Relaxed crystal structures

Ca3Pd6Ga2 (Im-3m), relaxed in r2SCAN:
{"group": "Im-3m", "cell": {"a": 9.507}, "sites": [["Ca", "12e", 0.3033, 0, 0], ["Pd", "24h", 0, 0.3217, 0.3217], ["Ga", "8c", 0.25, 0.25, 0.25]]}

Tm3Pd2Hg3 (P-62m), relaxed in r2SCAN:
{"group": "P-62m", "cell": {"a": 7.478, "c": 3.591}, "sites": [["Tm", "3f", 0.4119, 0, 0], ["Pd", "2d", "1/3", "2/3", 0.5], ["Hg", "3g", 0.763, 0, 0.5]]}

Sm2Pd4Ga3 (C2/m), relaxed in r2SCAN:
{"group": "C2/m", "cell": {"a": 6.063, "b": 6.483, "c": 8.697, "beta": 92.88}, "sites": [["Sm", "2a", 0, 0, 0], ["Sm", "2d", 0, 0.5, 0.5], ["Pd", "8j", 0.2064, 0.2811, 0.2187], ["Ga", "2b", 0, 0.5, 0], ["Ga", "4i", 1.0045, 0, 0.3604]]}
